Relaxed structures: amorphous SiO2/HfO2 with an oxide layer of 75% V and 25% Ag

Each slab has the added oxide between SiO2 below and HfO2 above. Learned potentials melted, quenched and relaxed it. DFT then relaxed only its middle, for up to 12 steps.

A slab (Ag2Hf24O112Si24V6), relaxed in r2SCAN:
168
Lattice="10.5 0 0 0 10.5 0 0 0 30" pbc="T T F"
O 2.804 2.815 5.492
O 8.186 3.61 5.473
O 5.684 2.677 5.639
O 4.209 0.537 5.702
O 9.304 6.249 5.729
O 0.268 4.088 5.813
O 7.726 0.898 5.857
O 0.856 7.983 5.914
Si 4.201 2.12 6.065
Si 7.235 2.443 6.147
Si 9.264 4.665 6.146
O 6.186 9.282 6.135
O 3.549 8.567 6.222
O 8.827 8.846 6.156
Si 1.425 3.113 6.383
Si 9.853 7.605 6.466
Si 4.667 9.713 6.523
Si 7.643 9.903 6.548
O 0.707 1.694 6.777
Si 2.077 8.446 6.898
O 1.689 9.894 7.502
O 4.124 2.274 7.67
O 8.797 4.752 7.701
O 7.365 2.613 7.77
O 1.978 3.761 7.769
Si 0.971 0.713 8.06
O 2.145 7.383 8.13
O 10.065 7.369 8.092
O 4.688 10.034 8.112
O 7.71 10.076 8.159
Si 2.926 2.761 8.637
Si 7.881 3.848 8.687
O 10.11 0.345 8.823
O 1.993 1.491 9.067
Si 0.854 7.152 9.095
O 6.681 4.621 9.428
Si 8.742 10.16 9.366
Si 4.555 10.08 9.737
O 8.889 3.318 9.873
O 3.503 3.287 10.025
O 0.882 8.467 10.086
O 8.751 8.721 10.128
O 0.839 5.947 10.154
O 3.016 9.897 10.176
O 4.982 1.053 10.327
O 5.412 8.837 10.385
O 8.402 0.653 10.585
Si 1.641 9.591 10.948
Si 6.372 4.718 11.038
Si 4.382 2.388 11.079
O 5.726 6.189 11.218
O 0.606 0.326 11.259
O 5.477 3.473 11.53
Si 9.037 3.545 11.485
Si 5.726 7.776 11.596
Si 9.563 0.627 11.745
Si 0.325 5.948 11.725
Si 8.727 8.384 11.728
O 7.739 4.449 11.887
O 10.284 4.455 11.915
O 9.684 7.093 11.942
O 7.208 8.076 12.176
O 9.366 2.146 12.292
O 3.505 1.941 12.361
O 2.103 8.994 12.364
O 9.226 9.727 12.575
O 4.566 7.942 12.713
O 1.515 6.091 12.835
Si 3.332 8.732 13.372
V 3.153 1.208 13.945
O 1.569 0.848 13.991
O 6.233 1.436 14.014
O 3.909 10.104 14.01
Si 1.493 6.559 14.399
O 2.537 7.859 14.491
O 10.423 6.89 14.682
O 8.854 1.314 14.998
Ag 0.146 10.014 14.98
O 0.979 3.214 15.192
O 3.484 2.126 15.341
V 7.029 1.089 15.354
V 9.969 2.567 15.629
O 2.206 5.818 15.658
O 7.645 7.244 15.736
O 6.81 9.925 15.738
O 8.979 3.817 15.929
V 9.269 7.23 16.022
Ag 7.034 4.541 16.335
O 4.532 8.061 16.387
V 3.036 7.238 16.629
O 9.769 8.791 16.566
O 6.272 1.966 16.668
Hf 2.208 2.607 16.9
O 0.256 1.688 17.01
O 5.245 5.449 17.02
O 1.962 8.348 17.023
Hf 6.236 8.739 17.249
O 9.6 6.143 17.279
O 3.064 1.042 18.003
O 3.578 3.498 18.146
O 3.219 6.414 18.221
O 1.073 3.707 18.344
O 7.895 8.16 18.342
Hf 5.114 1.913 18.42
O 5.852 10.352 18.385
O 8.775 0.275 18.554
O 5.978 3.771 18.65
O 9.01 3.566 18.705
V 5.08 5.531 18.658
Hf 9.868 8.958 18.661
O 5.588 7.245 18.754
Hf 10.141 1.778 19.036
Hf 10.276 5.252 18.98
O 0.736 10.339 19.12
O 0.548 7.346 19.189
Hf 2.51 0.316 19.908
O 6.433 1.835 19.999
Hf 2.494 3.651 19.969
Hf 7.493 3.675 20.039
Hf 2.375 7.025 20.016
Hf 7.368 0.054 20.053
O 6.41 5.472 20.133
Hf 7.229 7.36 20.142
O 1.247 2.001 20.266
O 3.135 8.906 20.291
O 3.817 1.923 20.38
O 1.256 5.255 20.358
O 3.788 5.367 20.374
O 8.918 5.495 20.424
O 8.956 8.878 20.494
O 8.877 1.877 20.582
O 6.304 8.973 20.657
O 2.558 0.167 22.134
O 7.809 0.161 22.134
O 2.554 3.656 22.13
O 7.805 3.664 22.133
O 2.56 7.162 22.129
O 7.808 7.161 22.135
O 5.088 0.162 22.325
O 10.335 0.161 22.332
O 5.083 3.659 22.327
O 10.333 3.662 22.33
O 5.086 7.162 22.331
O 10.336 7.16 22.323
Hf 3.969 1.91 22.618
Hf 9.221 1.91 22.618
Hf 3.972 5.41 22.613
Hf 9.219 5.411 22.618
Hf 3.973 8.912 22.615
Hf 9.222 8.91 22.618
Hf 1.307 0.161 23.719
Hf 6.556 0.161 23.717
Hf 1.307 3.659 23.717
Hf 6.554 3.66 23.718
Hf 1.307 7.159 23.713
Hf 6.558 7.16 23.721
O 0.158 1.911 24.145
O 2.6 1.912 24.093
O 5.407 1.91 24.144
O 7.848 1.913 24.089
O 0.16 5.413 24.143
O 2.602 5.41 24.083
O 5.409 5.41 24.142
O 7.851 5.412 24.093
O 0.16 8.908 24.144
O 2.602 8.912 24.085
O 5.41 8.914 24.145
O 7.852 8.91 24.091

A slab (Ag2Hf24O112Si24V6), relaxed in r2SCAN:
168
Lattice="10.5 0 0 0 10.5 0 0 0 30" pbc="T T F"
O 7.322 1.73 5.48
O 6.641 9.567 5.559
O 9.236 10.458 5.588
O 7.495 7.1 5.746
O 0.609 8.67 5.705
O 7.77 4.581 5.798
O 1.306 0.767 5.948
Si 7.697 0.242 6.032
O 10.034 6.24 6.011
O 4.83 7.526 6.147
O 2.22 6.694 6.205
Si 0.179 10.134 6.243
Si 6.352 8.117 6.292
O 3.028 2.708 6.418
Si 7.357 3.101 6.386
Si 8.454 5.959 6.388
O 4.219 4.967 6.508
Si 0.727 7.261 6.505
Si 3.73 6.478 6.772
O 5.844 3.1 7.003
Si 1.938 1.7 7.12
Si 4.263 3.494 7.175
O 8.655 2.882 7.315
O 7.672 0.173 7.666
O 0.671 2.4 7.921
O 6.643 8.289 7.874
O 0.143 10.117 7.873
O 8.443 6.073 8.021
O 0.541 7.594 8.106
O 2.887 0.908 8.207
O 3.634 6.554 8.369
Si 9.725 2.888 8.502
Si 7.491 9.409 8.675
O 3.903 3.24 8.767
Si 0.024 8.908 8.954
O 10.012 4.357 9.137
O 8.908 8.835 9.17
Si 3.516 1.778 9.426
Si 9.075 5.62 9.454
O 9.281 1.903 9.685
Si 3.625 7.092 9.916
O 4.138 8.651 9.904
O 4.696 0.834 9.99
O 6.649 9.681 10.009
O 10.001 6.648 10.288
O 0.736 8.985 10.37
Si 5.122 9.847 10.441
O 2.124 6.885 10.515
O 2.494 2.036 10.634
O 7.937 5.199 10.563
Si 0.705 7.462 10.988
O 4.45 6.282 11.112
Si 9.366 1.898 11.319
O 0.271 1.179 11.757
O 9.532 3.472 11.803
O 8.066 1.278 11.935
Si 1.814 1.492 11.995
Si 8.376 4.576 12.012
O 5.13 9.765 12.081
O 2.541 0.123 12.526
O 0.312 7.583 12.534
Si 3.821 6.257 12.639
O 7.133 3.883 12.802
O 2.561 5.233 12.762
O 3.345 7.807 12.906
O 9.001 5.7 13.012
Ag 8.209 10.04 12.995
O 2.058 2.629 13.091
V 3.749 9.504 13.114
Si 9.585 7.129 13.525
Si 2.159 4.046 13.807
O 4.849 5.845 13.85
O 8.467 8.162 13.988
O 6.871 1.513 14.381
V 7.202 3.066 14.382
O 0.71 4.294 14.49
O 4.287 9.761 14.606
O 3.324 3.957 14.928
O 10.433 6.658 14.899
Ag 6.293 8.748 14.957
O 1.164 9.136 14.997
O 8.78 3.388 15.164
Si 4.661 4.854 15.158
O 5.921 3.841 15.28
V 9.815 4.805 15.435
O 2.496 6.806 15.532
O 8.242 5.858 15.727
V 1.026 7.847 15.887
O 4.595 5.595 16.595
O 10.347 4.831 16.979
V 3.369 7.108 17.045
V 8.408 7.076 16.951
O 7.152 8.09 16.983
O 9.898 8.093 17.045
O 4.52 8.308 17.14
O 1.892 8.169 17.433
O 8.487 6.266 18.494
O 3.237 6.29 18.59
O 8.979 3.141 18.897
O 3.735 3.188 18.884
O 6.213 3.265 18.937
O 3.834 10.39 18.913
O 6.321 10.35 18.947
O 9.095 10.355 18.875
O 0.972 3.206 18.999
O 1.071 10.376 18.956
O 5.893 6.752 19.094
Hf 5.09 8.723 19.13
Hf 10.387 8.699 19.054
Hf 10.178 4.846 19.207
Hf 4.907 4.906 19.194
O 0.593 6.702 19.156
Hf 4.955 1.556 19.345
Hf 10.212 1.522 19.372
O 8.77 8.336 20.297
Hf 2.387 3.248 20.447
Hf 7.614 3.24 20.42
Hf 2.215 6.701 20.425
Hf 7.487 6.7 20.399
O 3.518 8.368 20.385
Hf 2.444 10.245 20.427
Hf 7.707 10.221 20.404
O 8.75 5.028 20.648
O 3.527 5.032 20.676
O 3.552 1.517 20.794
O 8.789 1.486 20.796
O 1.027 1.488 20.933
O 6.27 1.514 20.899
O 0.996 4.926 20.891
O 6.219 4.944 20.865
O 1.035 8.563 20.851
O 6.303 8.556 20.87
O 2.164 3.235 22.564
O 7.413 3.24 22.557
O 2.166 6.741 22.563
O 7.414 6.737 22.555
O 2.166 10.237 22.567
O 7.415 10.238 22.557
O 4.883 3.238 22.749
O 4.887 10.241 22.75
O 10.138 3.24 22.757
O 4.888 6.739 22.757
O 10.136 6.742 22.752
O 10.14 10.238 22.757
Hf 0.755 1.489 23.049
Hf 6.003 1.49 23.036
Hf 0.751 4.992 23.042
Hf 6.001 4.988 23.038
Hf 0.756 8.489 23.048
Hf 6.004 8.49 23.037
Hf 3.417 3.237 24.147
Hf 8.665 3.238 24.143
Hf 3.417 6.738 24.147
Hf 8.664 6.738 24.142
Hf 3.422 10.238 24.148
Hf 8.667 10.237 24.143
O 2.123 1.49 24.524
O 7.371 1.491 24.51
O 2.12 4.993 24.515
O 7.367 4.989 24.514
O 2.125 8.488 24.522
O 7.372 8.49 24.511
O 4.567 1.489 24.566
O 9.812 1.488 24.57
O 4.562 4.985 24.567
O 9.81 4.991 24.566
O 4.568 8.492 24.566
O 9.813 8.486 24.57

A slab (Ag2Hf24O112Si24V6), relaxed in r2SCAN:
168
Lattice="10.5 0 0 0 10.5 0 0 0 30" pbc="T T F"
O 9.89 1.242 5.428
O 2.17 0.05 5.469
O 4.675 0.869 5.494
O 7.197 1.579 5.671
O 4.207 8.718 5.831
O 5.341 3.475 5.949
Si 0.76 0.581 6.122
Si 3.661 10.243 6.099
Si 5.706 1.906 6.214
O 4.379 6.017 6.208
O 2.787 3.875 6.311
Si 8.631 1.666 6.422
Si 4.265 4.461 6.663
Si 4.683 7.5 6.821
O 0.191 9.733 6.828
O 1.183 1.843 7.047
O 8.65 3.185 7.011
O 0.354 4.46 6.979
O 6.298 7.531 7.083
Si 1.56 3.396 7.258
O 8.454 5.859 7.386
Si 9.352 4.511 7.614
O 8.646 0.603 7.664
O 3.704 10.429 7.724
O 5.608 1.663 7.831
Si 7.62 7.162 7.97
O 8.622 8.437 7.967
Si 9.533 9.768 7.971
O 3.813 7.754 8.177
O 4.452 4.374 8.288
Si 4.726 0.668 8.754
O 2.054 3.38 8.803
O 9.582 4.357 9.211
Si 3.194 4.427 9.338
O 6.904 6.518 9.305
O 10.357 9.748 9.342
O 2.54 5.904 9.447
Si 3.242 7.358 9.601
O 5.795 10.313 9.626
O 3.736 1.359 9.85
O 2.1 8.382 10.042
O 4.558 7.397 10.54
Si 0.908 9.371 10.479
Si 6.16 7.169 10.606
Ag 6.213 3.554 10.662
O 3.942 4.227 10.748
O 8.194 0.33 10.817
Si 9.614 4.09 10.809
O 7.102 8.449 10.774
Si 6.787 10.019 10.918
O 1.55 0.222 11.012
O 9.52 2.524 11.107
Si 2.878 1.103 11.254
O 8.32 4.817 11.474
O 0.378 4.758 11.584
O 0.053 8.548 11.618
O 2.337 2.554 11.761
Si 8.541 1.501 11.925
O 6.274 6.219 11.902
O 7.121 2.232 12.242
Si 3.409 3.684 12.215
O 3.837 0.52 12.36
O 6.233 10.22 12.386
Si 7.603 5.689 12.633
O 4.718 3.196 12.944
O 2.58 4.813 13.016
O 8.58 6.947 13.046
Si 0.985 4.975 13.078
V 10.116 7.777 13.098
O 9.296 0.987 13.261
Hf 5.472 1.341 13.259
O 0.769 6.557 13.49
O 7.173 4.867 13.926
O 0.275 4.076 14.21
O 10.178 8.878 14.291
O 1.585 0.597 14.425
O 6.752 1.252 14.881
Hf 10.151 0.426 14.982
O 4.191 1.345 14.957
Si 2.875 0.466 15.367
O 5.881 9.251 15.526
Si 10.231 3.862 15.749
V 6.987 4.963 15.713
O 5.939 6.356 15.682
O 8.682 4.252 15.814
O 3.162 9.419 15.828
O 8.464 10.104 15.944
V 6.831 0.071 16.053
O 10.447 2.26 16.144
O 6.053 3.685 16.272
O 3.381 4.127 16.452
O 2.905 7.014 16.598
Hf 4.816 7.812 16.644
O 0.578 10.176 16.732
O 2.694 1.323 16.805
Hf 4.406 2.513 16.832
O 0.524 4.806 16.803
O 5.556 0.672 17.376
O 7.894 1.646 17.373
Hf 1.965 8.826 17.436
O 7.463 5.63 17.468
Hf 2.305 5.292 17.575
O 6.528 8.539 17.929
Hf 0.923 1.431 17.953
O 9.201 7.724 18.213
O 4.914 6.329 18.284
V 7.698 7.221 18.327
O 3.915 8.797 18.326
O 1.214 7.175 18.465
O 1.913 3.154 18.558
O 4.698 3.292 18.788
O 1.707 10.283 18.893
V 8.149 1.807 18.961
Ag 9.603 4.669 18.958
Hf 6.177 4.806 19.013
Hf 5.577 10.066 19.132
O 9.873 1.681 19.209
O 7.612 3.431 19.39
O 7.221 0.565 19.721
O 2.756 5.351 19.671
O 7.364 6.452 19.796
O 4.258 0.834 19.954
Hf 3.134 3.345 20.138
Hf 4.173 7.031 20.126
V 0.96 7.142 20.227
O 0.263 5.602 20.607
O 2.507 8.163 20.568
O 10.486 8.397 20.637
O 5.279 8.636 20.641
O 5.159 5.215 20.69
Hf 2.62 10.445 20.661
O 1.954 1.768 20.797
O 3.934 3.39 22.336
O 9.185 3.384 22.332
O 3.927 6.899 22.34
O 9.179 6.894 22.333
O 3.925 10.397 22.337
O 9.175 10.394 22.331
O 1.212 3.391 22.525
O 6.462 3.392 22.524
O 1.205 6.893 22.532
O 6.454 6.894 22.534
O 1.203 10.395 22.531
O 6.453 10.393 22.533
Hf 0.091 1.643 22.817
Hf 5.341 1.644 22.82
Hf 0.096 5.139 22.816
Hf 5.345 5.141 22.821
Hf 0.09 8.644 22.818
Hf 5.338 8.645 22.826
Hf 2.678 3.391 23.919
Hf 7.929 3.389 23.916
Hf 2.676 6.894 23.922
Hf 7.929 6.891 23.918
Hf 2.674 10.395 23.922
Hf 7.926 10.392 23.918
O 1.527 1.647 24.346
O 3.969 1.644 24.294
O 6.779 1.645 24.346
O 9.219 1.638 24.291
O 1.532 5.141 24.345
O 3.973 5.143 24.29
O 6.785 5.14 24.346
O 9.224 5.138 24.284
O 1.527 8.644 24.345
O 3.968 8.649 24.298
O 6.78 8.643 24.348
O 9.22 8.644 24.288

A slab (Ag2Hf24O112Si24V6), relaxed in r2SCAN:
168
Lattice="10.5 0 0 0 10.5 0 0 0 30" pbc="T T F"
O 2.688 8.373 5.374
O 5.634 8.903 5.414
O 8.114 7.74 5.471
O 8.917 5.226 5.706
O 0.233 7.231 5.696
O 9.83 2.774 5.919
O 2.514 5.866 6.044
O 7.098 3.295 6.123
Si 9.237 6.753 6.134
Si 4.132 8.754 6.076
O 1.936 1.716 6.194
Si 1.753 7.309 6.221
Si 7.04 8.724 6.218
O 4.581 2.198 6.384
Si 8.638 3.799 6.42
O 4.945 4.82 6.365
O 7.721 10.191 6.437
Si 0.407 1.832 6.746
O 3.812 10.216 6.684
O 10.269 0.332 6.79
Si 5.612 3.394 6.788
Si 3.354 1.25 6.895
Si 3.883 5.871 6.939
O 4.424 7.41 6.964
Si 8.854 0.055 7.55
O 6.888 8.104 7.74
O 9.16 6.843 7.757
O 1.863 7.658 7.841
O 8.757 3.938 8.046
O 0.353 2.418 8.284
O 8.46 1.379 8.4
O 5.71 3.415 8.392
O 3.043 1.366 8.464
O 3.432 5.638 8.494
Si 8.254 7.881 8.611
O 9.001 9.326 8.594
Si 9.342 2.672 8.878
Si 2.546 6.866 9.119
O 1.146 6.363 9.828
Si 3.283 1.231 10.04
Si 5.458 3.224 9.956
O 8.186 7.436 10.132
O 4.75 1.832 10.289
O 9.506 2.924 10.441
O 3.388 7.495 10.366
O 2.054 2.013 10.741
O 4.535 4.364 10.683
O 6.863 3.162 10.751
O 3.4 10.315 10.835
O 6.406 6.017 11.095
Si 0.595 6.468 11.344
Si 7.222 7.364 11.416
O 6.338 8.688 11.635
O 0.407 0.113 11.672
O 10.163 5.199 11.658
O 0.006 7.952 11.692
Si 9.813 3.641 11.861
Si 5.265 5.202 11.858
Si 1.274 1.438 12.046
Si 3.187 7.223 11.978
O 1.903 6.306 12.278
Si 7.031 3.037 12.375
Si 10.223 9.361 12.457
Si 3.428 10.183 12.474
O 0.422 2.701 12.603
O 4.372 6.31 12.621
O 8.684 9.725 12.564
O 2.979 8.63 12.738
O 8.474 3.637 12.761
O 8.028 7.014 12.809
O 6.879 1.557 12.903
O 5.86 4.094 12.934
Hf 6.801 10.072 13.021
O 2.404 0.826 13.056
O 4.801 10.35 13.259
O 0.268 9.275 14.027
V 7.565 7.184 14.495
O 6.877 8.805 14.649
O 6.387 6.15 14.859
O 1.521 7.014 14.988
Ag 4.873 4.378 15.091
Ag 4.671 8.811 15.2
O 2.412 4.498 15.259
V 1.248 8.7 15.367
O 8.916 6.869 15.535
O 2.634 9.509 15.495
O 8.175 0.776 16.057
V 2.052 5.766 16.15
O 3.743 6.916 16.192
O 0.727 8.47 17.06
O 0.533 5.642 17.198
O 5.449 5.095 17.312
V 8.834 0.25 17.411
Hf 9.469 7.162 17.414
O 8.724 8.984 17.496
O 10.446 0.88 17.646
V 4.239 6.273 17.692
O 2.87 5.179 17.799
O 8.123 6.258 18.683
O 7.884 0.685 18.873
O 5.355 6.94 18.932
O 2.938 7.348 18.873
O 2.499 0 18.989
O 5.358 0.491 19.007
O 10.322 3.341 18.966
O 2.253 3.174 19.129
O 5.114 3.17 19.086
O 7.496 3.29 19.142
Hf 1.464 8.75 19.118
Hf 1.061 4.899 19.204
Hf 6.371 5.006 19.215
O 0.026 7.19 19.339
Hf 0.96 1.536 19.352
V 6.152 1.81 19.64
O 0.015 9.923 19.866
Hf 8.974 3.375 20.523
Hf 3.64 3.437 20.573
O 4.868 5.165 20.61
Hf 8.901 6.749 20.564
Hf 3.987 7.144 20.615
Hf 3.858 10.487 20.571
Hf 8.774 10.462 20.592
O 10.12 5.088 20.725
O 10.04 1.671 20.817
O 4.919 8.835 20.848
O 2.328 5.139 20.881
O 8.042 8.6 20.939
O 4.96 1.741 21.049
O 7.554 5.211 21
O 2.336 8.641 20.998
O 2.368 1.595 21.054
O 7.471 1.651 21.064
O 3.491 3.419 22.683
O 8.743 3.412 22.685
O 3.498 6.911 22.683
O 8.746 6.914 22.682
O 3.496 10.409 22.686
O 8.745 10.411 22.684
O 0.966 3.412 22.88
O 6.217 3.413 22.879
O 0.972 6.915 22.874
O 6.221 6.914 22.882
O 0.97 10.413 22.88
O 6.22 10.412 22.876
Hf 2.083 1.663 23.169
Hf 7.334 1.663 23.169
Hf 2.085 5.164 23.167
Hf 7.333 5.163 23.168
Hf 2.089 8.664 23.169
Hf 7.338 8.663 23.17
Hf 4.746 3.413 24.266
Hf 9.997 3.412 24.269
Hf 4.751 6.913 24.268
Hf 10.003 6.913 24.264
Hf 4.753 10.411 24.267
Hf 10.001 10.411 24.268
O 3.457 1.669 24.638
O 8.706 1.664 24.642
O 3.454 5.166 24.643
O 8.706 5.166 24.639
O 3.462 8.662 24.643
O 8.712 8.664 24.642
O 0.646 1.662 24.696
O 5.896 1.661 24.692
O 0.647 5.163 24.69
O 5.896 5.162 24.693
O 0.653 8.661 24.692
O 5.903 8.664 24.694

A slab (Ag2Hf24O112Si24V6), relaxed in r2SCAN:
168
Lattice="10.5 0 0 0 10.5 0 0 0 30" pbc="T T F"
O 8.064 9.692 5.376
O 6.904 7.275 5.617
O 8.141 2.042 5.817
O 1.685 6.778 5.887
O 9.667 7.594 5.892
O 1.143 9.414 5.881
O 4.306 6.373 6.014
Si 8.178 8.204 6.081
O 1.596 1.596 6.195
O 2.412 4.269 6.255
Si 8.206 0.493 6.371
Si 0.683 7.931 6.415
Si 2.838 5.842 6.541
O 10.346 3.455 6.57
Si 5.647 7.048 6.67
Si 0.858 0.258 6.763
Si 1.409 3.101 6.828
O 9.749 0.4 6.885
Si 8.802 3.103 6.894
O 8.108 4.556 7.069
O 5.395 8.51 7.399
O 6.993 0.261 7.466
O 7.948 8.412 7.702
O 6.148 6.028 7.818
O 0.767 7.976 8.045
O 2.857 6.079 8.135
Si 6.639 9.309 8.134
O 8.52 2.298 8.29
O 1.36 10.481 8.286
O 1.627 2.932 8.415
Si 7.375 5.182 8.386
O 4.182 1.466 8.926
O 8.637 5.953 9.106
Si 0.899 9.18 9.136
Si 2.94 2.499 9.324
O 6.852 3.969 9.32
O 5.882 9.76 9.514
O 3.679 3.937 9.556
Si 3.218 5.507 9.607
Si 7.71 2.642 9.684
Si 5.266 0.721 9.943
O 10.182 9.861 10.014
O 6.618 1.571 10.143
O 4.282 6.528 10.248
O 1.932 8.573 10.23
Si 8.253 6.658 10.501
O 8.42 8.241 10.514
O 2.245 1.756 10.59
O 6.698 6.342 10.578
O 2.042 5.523 10.756
O 8.667 2.813 11.005
Si 9.416 9.217 11.298
O 4.479 0.662 11.379
V 5.343 6.608 11.709
Si 2.957 0.994 11.837
O 9.033 6.12 11.808
Si 1.695 8.64 11.829
O 5.221 8.105 12.185
O 0.109 8.576 12.184
Si 2.524 5.757 12.302
O 2.267 10.088 12.299
O 8.509 10.009 12.353
Si 9.06 2.815 12.584
O 4.099 5.526 12.609
O 2.254 7.351 12.647
O 0.164 2.61 12.703
O 2.758 2.098 13.023
O 6.659 5.954 13.072
O 1.731 4.672 13.209
Si 8.242 5.693 13.158
Si 1.519 3.074 13.431
O 8.611 4.146 13.366
O 8.341 1.718 13.525
O 6.291 0.076 13.728
Si 7.91 0.188 13.688
O 8.874 6.482 14.458
Ag 5.474 5.022 14.697
Ag 1.848 8.864 14.757
O 3.718 10.094 14.766
O 0.57 0.194 14.88
O 1.411 2.922 15.072
V 5.292 10.007 15.075
O 8.384 10.075 15.164
O 4.037 3.608 15.35
O 5.827 8.436 15.624
O 2.188 7.093 15.963
V 9.985 10.407 16.046
V 2.729 3.189 16.177
V 8.559 6.144 16.156
O 7.155 5.372 16.267
O 5.662 0.32 16.584
O 9.801 5.175 16.882
O 10.487 9.061 16.964
O 9.832 1.288 17.091
O 8.435 7.64 17.11
O 3.137 1.857 17.166
O 2.322 4.625 17.215
Hf 6.887 8.977 17.269
V 2.158 6.326 17.367
Hf 4.508 1.151 18.456
O 3.364 6.86 18.504
O 6.186 7.474 18.533
O 8.291 9.9 18.468
O 0.807 6.652 18.561
O 5.714 2.669 18.658
O 3.218 9.871 18.73
O 0.71 3.086 18.842
Hf 9.973 4.778 18.856
Hf 9.749 8.393 18.938
O 5.762 9.979 18.857
Hf 9.864 1.515 19.081
O 8.594 3.416 19.154
O 0.325 10.183 19.153
Hf 4.442 8.4 19.305
O 8.82 6.312 19.418
O 3.125 1.538 20.006
Hf 6.875 2.973 20.206
Hf 7.106 6.751 20.297
Hf 1.911 10.152 20.318
O 8.317 1.302 20.375
Hf 2.013 3.174 20.402
O 3.039 4.858 20.367
Hf 1.98 6.56 20.412
Hf 7.187 10.158 20.367
O 8.334 8.475 20.509
O 0.495 4.943 20.745
O 6.299 4.896 20.687
O 0.559 8.242 20.684
O 3.08 8.29 20.749
O 0.659 1.435 20.842
O 5.817 1.265 20.854
O 5.775 8.343 20.875
O 1.745 3.113 22.455
O 7.001 3.11 22.463
O 1.75 6.609 22.455
O 7 6.603 22.46
O 1.745 10.107 22.454
O 6.995 10.113 22.462
O 4.471 3.109 22.648
O 9.715 10.11 22.646
O 9.721 3.114 22.659
O 4.473 6.609 22.656
O 9.722 6.613 22.651
O 4.469 10.112 22.657
Hf 0.331 1.359 22.935
Hf 5.586 1.362 22.946
Hf 0.336 4.864 22.94
Hf 5.588 4.859 22.943
Hf 0.335 8.363 22.936
Hf 5.583 8.361 22.943
Hf 2.997 3.109 24.039
Hf 8.249 3.111 24.049
Hf 2.997 6.609 24.042
Hf 8.251 6.61 24.044
Hf 2.994 10.109 24.041
Hf 8.249 10.109 24.043
O 1.698 1.359 24.407
O 6.951 1.364 24.422
O 1.7 4.865 24.417
O 6.952 4.859 24.421
O 1.702 8.361 24.412
O 6.954 8.359 24.413
O 4.14 1.364 24.467
O 9.393 1.355 24.463
O 4.142 4.855 24.462
O 9.395 4.865 24.468
O 4.143 8.359 24.467
O 9.396 8.362 24.464
